Crystal record: La2Ga4Si4ON (P4/mmm)

This crystal was derived from LaRh2Si2N (I4/mmm; itself a constructed crystal) by making a 1 + 1 superlattice of N and O (001) planes (on the ordered crystal's own axes), then replacing Rh by Ga.

Method
We optimised the atoms and lattice with plane-wave PBEsol in VASP, keeping the symmetry. For comparison we relaxed it with r2SCAN (VASP).

Computing times, on virtual CPUs of a shared Intel Xeon server
Method | k-points | One run
PBEsol (VASP) | 8×8×3 | 3.8 min on 2 CPUs
MS1 (VASP) | 8×8×3 | 7.6 min on 2 CPUs
r2SCAN (VASP) | 8×8×3 | 2.5 min on 8 CPUs
One run is the wall time to compute the 12-atom cell from scratch, at fixed geometry with those k-points, plus any analysis of its bands, orbitals and charges, which differs between methods.

A machine-learned potential finds that this structure, once disturbed, distorts and gains at least 132 meV per atom. The density of states is a broadened average over interpolated bands, and can be 20% or more from the value at the Fermi level itself.

Structure
{"space_group": "P4/mmm (No. 123)", "abc_angstrom": [4.448, 4.448, 10.998], "angles": [90, 90, 90], "sites": [["O", "1c", 0.5, 0.5, 0], ["N", "1b", 0, 0, 0.5], ["Si", "2g", 0, 0, 0.346], ["Si", "2h", 0.5, 0.5, 0.1549], ["Ga", "4i", 0, 0.5, 0.2471], ["La", "1a", 0, 0, 0], ["La", "1d", 0.5, 0.5, 0.5]]}

Properties
Formation energy (eV/atom): PBEsol gives −0.516, r2SCAN gives −0.526
Volume per atom (Å³): PBEsol gives 18.13, r2SCAN gives 18.42
Density of states within 0.4 eV of E_F (states/eV per atom): PBEsol gives 0.47, r2SCAN gives 0.41

It has no band gap in PBEsol. The machine-learned potential MACE-MPA-0 has no result, as it relaxes the crystal to another structure.